Relaxed surfaces of YO (Fm-3m)

Miller indices refer to the conventional cell with roughly a = 4.8 Å. A slab's termination, or an adsorbate's site, needn't be the most stable one. Unless it was free, the lattice is the bulk crystal's, which may come from another functional.

A (100) slab (12 O and 12 Y atoms), relaxed in r2SCAN:
24
Lattice="3.3914 0 0 0 6.7829 0 0 0 32.0867" pbc="T T F"
Y 0 1.71 9.025
Y 1.696 5.092 9.853
O 0 3.572 10.124
O 0 6.616 10.106
O 1.696 5.108 12.144
Y 0 0.007 12.425
Y 0 3.406 12.442
O 1.696 1.69 12.491
Y 1.696 5.085 14.713
Y 1.696 1.719 14.826
O 0 0.071 14.892
O 0 3.343 14.96
O 1.696 5.135 17.126
O 1.696 1.624 17.195
Y 0 6.76 17.261
Y 0 3.394 17.374
O 0 0.005 19.596
Y 1.696 5.072 19.644
Y 1.696 1.689 19.661
O 0 3.37 19.943
O 1.696 1.862 21.98
O 1.696 4.907 21.963
Y 0 3.387 22.233
Y 1.696 6.769 23.062

A (100) slab (6 O and 6 Y atoms), relaxed in r2SCAN:
12
Lattice="3.3914 0 0 0 3.3914 0 0 0 27.2905" pbc="T T F"
Y 0 0 7.584
O 1.696 1.696 7.698
O 0 0 9.837
Y 1.696 1.696 10.094
Y 0 0 12.328
O 1.696 1.696 12.602
O 0 0 14.689
Y 1.696 1.696 14.963
Y 0 0 17.196
O 1.696 1.696 17.453
O 0 0 19.592
Y 1.696 1.696 19.707

A (100) slab with Y6 beyond the crystal's formula (8 O and 14 Y atoms), relaxed in r2SCAN:
22
Lattice="4.7962 0 0 0 4.7962 0 0 0 29.6886" pbc="T T F"
Y 0 0 7.107
Y 2.398 2.398 7.517
Y 2.398 0 9.825
Y 0 2.398 9.825
O 2.398 2.398 9.961
Y 2.398 2.398 12.277
Y 0 0 12.438
O 2.398 0 12.492
O 0 2.398 12.492
O 0 0 14.844
Y 2.398 0 14.844
Y 0 2.398 14.844
O 2.398 2.398 14.844
O 2.398 0 17.197
O 0 2.398 17.197
Y 0 0 17.251
Y 2.398 2.398 17.412
O 2.398 2.398 19.728
Y 2.398 0 19.864
Y 0 2.398 19.864
Y 2.398 2.398 22.172
Y 0 0 22.581
